Relaxed point defects in PoO2 (Fm-3m)

Each is one defect in a periodic cell, named by the atoms that it adds and removes. Nearby atoms may have rearranged, and its site needn't be the most stable one. Unless it was free, the lattice is the bulk crystal's, which may come from another functional.

Bi in place of one Po atom (BiO40Po19, atomic moments summing to 0.9 μB), relaxed in r2SCAN:
60
Lattice="-2.7264 5.4529 8.1793 8.1793 5.4529 2.7264 -8.1793 5.4529 -2.7264" pbc="T T T"
O -6.805 6.818 -1.358
Bi 0.001 0.003 0.002
Po -2.728 2.739 0.009
Po -5.462 5.452 0.009
Po -0.002 5.454 0
Po -2.73 8.166 0.013
O -4.092 6.837 1.349
O -4.097 4.075 1.354
O -1.361 4.087 1.359
O 1.362 4.088 1.36
O 4.075 4.098 1.381
O -6.812 6.799 1.365
O -1.366 6.817 1.356
O 1.349 6.823 1.374
O 4.073 6.81 1.377
O -1.372 9.543 1.367
O 1.359 9.541 1.384
O -4.087 9.555 1.361
Po 0.002 2.737 2.725
Po 2.756 5.451 2.716
Po -5.45 8.179 2.733
Po 0.023 8.17 2.711
Po -2.731 10.902 2.724
Po -2.714 5.456 2.756
O -1.374 4.094 4.072
O 1.354 4.081 4.1
O -4.099 6.803 4.082
O -1.384 6.805 4.08
O 1.35 6.837 4.103
O 4.088 6.805 4.09
O 6.811 6.824 4.096
O -9.531 9.545 4.092
O -6.817 9.549 4.094
O -4.082 9.53 4.074
O -1.357 9.554 4.113
O 1.367 9.552 4.089
O -4.074 12.289 4.088
O -1.342 12.266 4.104
Po -0.009 10.91 5.429
Po 0.009 5.454 5.455
Po -2.72 8.192 5.457
Po 2.722 8.179 5.452
Po -5.478 10.907 5.468
Po -2.745 13.624 5.453
O -4.096 6.814 6.806
O -1.356 6.828 6.812
O 1.369 6.799 6.814
O -6.798 9.55 6.802
O -4.082 9.542 6.818
O -1.363 9.536 6.821
O 1.372 9.528 6.824
O 4.098 9.553 6.821
O -6.793 12.265 6.802
O -4.076 12.271 6.814
O -1.355 12.265 6.829
O 1.366 12.295 6.826
Po -0.005 8.193 8.173
Po 2.742 10.906 8.181
Po 0.005 13.621 8.158
O 4.085 9.541 9.526
